Relaxed structures from a DFT study of interstitial O in GeSi3 (P-4m2)

They can include metastable forms and reference structures, such as a clean host or a free molecule. Learned potentials proposed many of the starting structures, and made any amorphous part.

A periodic cell (Ge12OSi36, charge -2), relaxed in DD-RSH-CAM:
49
Lattice="-3.8855 -7.7711 -5.4926 3.8855 -7.7711 5.4926 -7.7711 3.8855 5.4926" pbc="T T T"
Si -3.781 -6.178 -3.905
O -3.498 -7.748 -2.994
Si -5.82 -5.836 -2.744
Si -2.194 -7.76 -1.702
Si -1.849 -11.748 -1.374
Si -5.85 -7.778 -1.391
Si -5.824 -3.885 -1.417
Si -1.866 -3.789 -1.368
Ge -0.179 -7.778 -0.099
Ge -3.85 -11.656 -0.03
Ge -3.877 -7.758 0.01
Ge -7.768 -3.884 0.017
Ge -3.861 -3.89 -0.015
Ge 0.014 -11.852 0.144
Ge 0.002 -3.725 0.134
Si 0 -9.738 1.305
Si 0.016 -5.826 1.306
Si -3.854 -9.71 1.387
Si -7.712 -5.856 1.402
Si -3.855 -5.827 1.418
Si -3.857 -1.953 1.405
Si -7.697 -1.905 1.387
Si 0.104 -1.665 1.546
Si -5.8 -9.696 2.723
Si -1.9 -9.723 2.719
Si -1.881 -5.817 2.713
Si -1.916 -1.938 2.74
Si -9.593 -5.964 2.782
Si -5.791 -5.827 2.769
Si -5.79 -1.931 2.763
Si -9.573 -1.785 2.773
Si -5.791 -11.659 4.02
Si -1.911 -7.766 4.041
Si 1.915 -7.782 3.971
Si -5.869 -7.779 4.112
Si -5.885 -3.882 4.108
Si -1.925 -3.887 4.061
Si -5.881 0.013 4.111
Ge -3.859 -7.759 5.446
Ge 0.029 -7.787 5.47
Ge -3.888 -3.886 5.464
Ge -3.901 -0.008 5.48
Si -3.876 -5.828 6.877
Si 0.027 -5.835 6.869
Si -3.879 -1.95 6.886
Si -5.859 -5.836 8.174
Si -1.916 -5.847 8.209
Si -5.852 -1.947 8.187
Ge -3.906 -3.902 10.799

A periodic cell (Ge12OSi36, charge -1, net moment 1 μB), relaxed in DD-RSH-CAM:
49
Lattice="-3.8855 -7.7711 -5.4926 3.8855 -7.7711 5.4926 -7.7711 3.8855 5.4926" pbc="T T T"
Si -3.785 -6.192 -3.879
O -3.449 -7.762 -3.042
Si -5.83 -5.836 -2.737
Si -2.144 -7.765 -1.664
Si -1.863 -11.772 -1.366
Si -5.859 -7.779 -1.382
Si -5.835 -3.886 -1.406
Si -1.886 -3.774 -1.358
Ge -0.164 -7.772 -0.096
Ge -3.853 -11.658 -0.026
Ge -3.875 -7.759 -0.005
Ge -7.782 -3.885 0.023
Ge -3.874 -3.888 -0.009
Ge 0.034 -11.819 0.093
Ge 0.012 -3.729 0.094
Si -0.002 -9.743 1.336
Si 0.008 -5.808 1.335
Si -3.852 -9.709 1.378
Si -7.722 -5.858 1.405
Si -3.86 -5.831 1.409
Si -3.864 -1.951 1.405
Si -7.709 -1.903 1.39
Si 0.105 -1.607 1.601
Si -5.796 -9.698 2.709
Si -1.911 -9.726 2.727
Si -1.898 -5.819 2.719
Si -1.929 -1.943 2.747
Si -9.581 -5.979 2.804
Si -5.796 -5.819 2.758
Si -5.797 -1.939 2.758
Si -9.572 -1.78 2.791
Si -5.788 -11.662 4.01
Si -1.911 -7.768 4.046
Si 1.889 -7.787 3.958
Si -5.845 -7.782 4.091
Si -5.879 -3.883 4.114
Si -1.925 -3.891 4.069
Si -5.866 0.013 4.101
Ge -3.856 -7.76 5.446
Ge 0.024 -7.788 5.471
Ge -3.886 -3.887 5.464
Ge -3.903 -0.01 5.485
Si -3.872 -5.829 6.87
Si 0.028 -5.836 6.864
Si -3.877 -1.954 6.884
Si -1.914 -5.852 8.2
Si -5.848 -5.842 8.169
Si -5.845 -1.949 8.181
Ge -3.922 -3.895 10.749
